Relaxed point defects in ZnAs2O4 (P42/mbc)

Each is one defect in a periodic cell, named by the atoms that it adds and removes. Nearby atoms may have rearranged, and its site needn't be the most stable one. Unless it was free, the lattice is the bulk crystal's, which may come from another functional.

Sc in place of one Zn atom (As16O32ScZn7, charge -1), loosely relaxed in r2SCAN:
56
Lattice="0 8.4043 -5.6562 8.4043 0 -5.6562 -8.4043 0 -5.6562" pbc="T T T"
O -2.982 7.546 -14.165
As 1.447 6.76 -14.111
O 2.724 6.828 -12.827
Zn 0.063 4.108 -12.708
O -1.528 5.797 -12.727
Zn -4.137 8.36 -12.739
O 0.986 5.313 -11.363
As 2.775 5.552 -11.401
O 5.196 7.37 -11.376
As -2.619 2.78 -11.298
As -1.575 6.97 -11.291
O -3.286 7.277 -11.283
O -0.916 3.162 -11.221
O 2.89 6.647 -10.086
O -2.645 1.62 -9.867
O -1.62 5.709 -9.928
O 6.871 5.78 -9.908
O -5.786 6.849 -9.897
Zn 4.13 8.247 -9.943
Sc 0.167 4.303 -9.789
O 1.779 3.126 -9.57
O 3.05 0.99 -8.467
As -1.426 1.543 -8.493
O 7.231 3.339 -8.464
O -7.184 5.011 -8.457
As -2.866 5.804 -8.519
As 5.668 5.816 -8.492
O -3.035 7.538 -8.536
As -5.744 2.457 -8.395
O -1.056 3.254 -8.438
As 2.94 2.761 -8.346
O 0.686 5.576 -8.283
As 1.382 7.224 -8.116
O -7.124 2.263 -7.22
Zn 4.213 0.042 -7.11
O -2.627 1.56 -7.054
O 2.819 6.614 -7.088
O 5.876 1.536 -7.039
Zn 0.021 4.21 -6.974
O -1.772 5.626 -7.031
O 1.663 2.777 -6.925
As -7.079 0.797 -6.003
O -5.317 0.898 -5.773
As 1.647 1.445 -5.677
As -2.625 2.809 -5.679
As -1.546 6.926 -5.73
O 3.375 1.168 -5.645
O -0.894 3.037 -5.61
O 0.923 5.347 -5.58
As 2.66 5.569 -5.591
Zn -4.32 0.05 -4.26
O -2.738 1.649 -4.238
O 1.576 2.589 -4.227
Zn 0.019 4.194 -4.198
O 3.052 0.75 -2.859
As -1.45 1.613 -2.874

Sc in place of one Zn atom (As16O32ScZn7, atomic moments summing to 0.6 μB), loosely relaxed in r2SCAN:
56
Lattice="0 8.4043 -5.6562 8.4043 0 -5.6562 -8.4043 0 -5.6562" pbc="T T T"
As 1.426 6.804 -14.124
O -3.005 7.535 -14.137
Zn 0.024 4.163 -12.754
O -1.527 5.782 -12.719
O 2.658 6.842 -12.734
Zn -4.167 8.376 -12.718
As -2.636 2.727 -11.327
O -0.922 3.092 -11.3
O 0.952 5.324 -11.329
As 2.68 5.667 -11.3
As 6.78 6.936 -11.334
As -1.593 6.954 -11.271
O -3.308 7.23 -11.276
O 5.058 7.232 -11.315
O -2.611 1.552 -9.888
Sc 0.131 4.135 -9.858
O -1.579 5.69 -9.897
O 6.837 5.76 -9.893
O -5.786 6.849 -9.885
O 2.633 6.87 -9.906
Zn 4.222 8.402 -9.906
O 1.719 2.939 -9.64
As -1.426 1.508 -8.46
As -5.648 2.572 -8.474
O 7.223 3.314 -8.477
O -7.232 5.07 -8.478
As -2.822 5.777 -8.492
As 5.651 5.805 -8.463
O -3.042 7.504 -8.501
O 3.034 0.921 -8.449
As 2.895 2.689 -8.386
O -1.087 3.229 -8.446
O 0.934 5.327 -8.422
As 1.485 6.981 -8.409
Zn 4.202 0.012 -7.085
O -2.629 1.538 -7.051
O -6.917 2.532 -7.15
O 2.754 6.717 -7.09
O 5.845 1.492 -7.049
O 1.639 2.744 -6.955
Zn 0.015 4.196 -6.999
O -1.662 5.679 -7.041
As -6.933 1.081 -5.967
O -5.186 1.031 -5.714
As 1.645 1.459 -5.662
As -2.623 2.772 -5.656
O 3.381 1.198 -5.646
O -0.896 3.033 -5.623
O 0.883 5.381 -5.628
As 2.618 5.598 -5.613
Zn -4.276 0.027 -4.236
O -2.682 1.578 -4.239
O 1.569 2.631 -4.233
Zn -0.002 4.201 -4.225
As -1.425 1.584 -2.863
O 3.069 0.848 -2.849

Sc in place of one Zn atom (As32O64ScZn15, charge +1), loosely relaxed in r2SCAN:
112
Lattice="-8.4043 -8.4043 0 8.4043 -8.4043 0 0 -8.4043 11.3124" pbc="T T T"
O -3.315 -9.573 0.002
O -5.086 -7.235 0.004
As -2.6 -5.626 0.002
O -0.874 -5.37 0.004
O 0.873 -3.031 0.005
As 2.6 -2.776 0.004
O 1.541 -14.146 1.415
Sc 0.001 -12.607 1.414
O -1.54 -11.066 1.413
O -5.763 -9.967 1.415
O 2.639 -9.969 1.413
Zn -4.201 -8.405 1.413
Zn 4.201 -8.405 1.413
O -2.642 -6.838 1.415
O 5.76 -6.836 1.415
O 1.571 -5.776 1.415
Zn 0 -4.202 1.413
O -1.571 -2.625 1.414
As 2.785 -14.208 2.849
O -1.116 -13.55 2.846
O 1.117 -11.661 2.846
As -2.784 -11.003 2.845
As 5.632 -10.996 2.83
As -6.975 -10.01 2.826
O -3.033 -9.288 2.826
O 5.372 -9.262 2.83
O -5.369 -7.518 2.826
O 3.031 -7.545 2.83
As -1.428 -6.796 2.826
As 2.772 -5.811 2.831
O -1.17 -5.07 2.825
O 1.171 -3.331 2.823
As -1.466 -15.279 2.852
As 1.465 -9.931 2.852
O -2.65 -15.24 4.25
O 1.583 -14.145 4.247
O -1.582 -11.066 4.245
O 6.84 -11.027 4.238
O -5.758 -9.975 4.233
O 2.653 -9.972 4.249
Zn -4.202 -8.401 4.247
O -2.644 -6.832 4.233
O 1.564 -5.78 4.239
Zn 0.001 -4.199 4.234
Zn -0.002 -12.604 4.31
Zn 4.202 -8.401 4.255
O 0.879 -19.842 5.645
As 5.798 -14.028 5.646
As -5.797 -11.183 5.648
O -0.879 -5.368 5.643
As -1.595 -18.229 5.654
O -5.08 -15.644 5.662
O 3.326 -15.642 5.654
As 1.604 -15.373 5.666
As -2.612 -14.031 5.679
O -0.881 -13.775 5.674
O 0.881 -11.437 5.674
As 2.611 -11.18 5.679
As -1.603 -9.837 5.664
O -3.326 -9.568 5.653
O 5.081 -9.568 5.66
As 1.596 -6.984 5.655
Zn 0 -21.012 7.042
O -1.563 -19.439 7.068
O 2.633 -18.372 7.061
Zn -4.201 -16.81 7.071
Zn 4.202 -16.809 7.068
O -2.641 -15.235 7.082
O 5.77 -15.242 7.06
O -6.841 -14.177 7.068
O 1.567 -14.171 7.073
Zn 0 -12.606 7.097
O -1.566 -11.038 7.071
O 2.64 -9.976 7.081
O -1.169 -21.889 8.467
O 1.171 -20.133 8.465
As -2.766 -19.403 8.474
As 1.429 -18.403 8.461
O -3.036 -17.681 8.488
O 5.366 -17.683 8.479
O -5.367 -15.935 8.487
O 3.036 -15.932 8.479
As -1.426 -15.208 8.495
As 6.975 -15.215 8.461
As -5.638 -14.213 8.475
As 2.777 -14.205 8.487
O -1.168 -13.481 8.498
O 1.167 -11.728 8.497
As -2.778 -11.006 8.483
As 1.427 -10.002 8.495
Zn 0.002 -21.013 9.831
O 1.539 -22.596 9.894
O -1.537 -19.426 9.893
O -5.768 -18.37 9.908
O 2.638 -18.364 9.89
Zn -4.201 -16.806 9.895
Zn 4.201 -16.805 9.887
O 5.767 -15.254 9.891
O -2.634 -15.246 9.908
O 1.573 -14.172 9.902
Zn 0 -12.603 9.908
O -1.575 -11.037 9.9
As -2.677 -22.472 11.288
O -0.946 -22.127 11.296
O 0.948 -19.897 11.294
As 2.679 -19.55 11.288
As -1.599 -18.225 11.294
As 6.799 -18.234 11.308
O 5.064 -17.977 11.308
O 3.339 -15.638 11.31
As -6.802 -15.391 11.296
As 1.604 -15.38 11.31
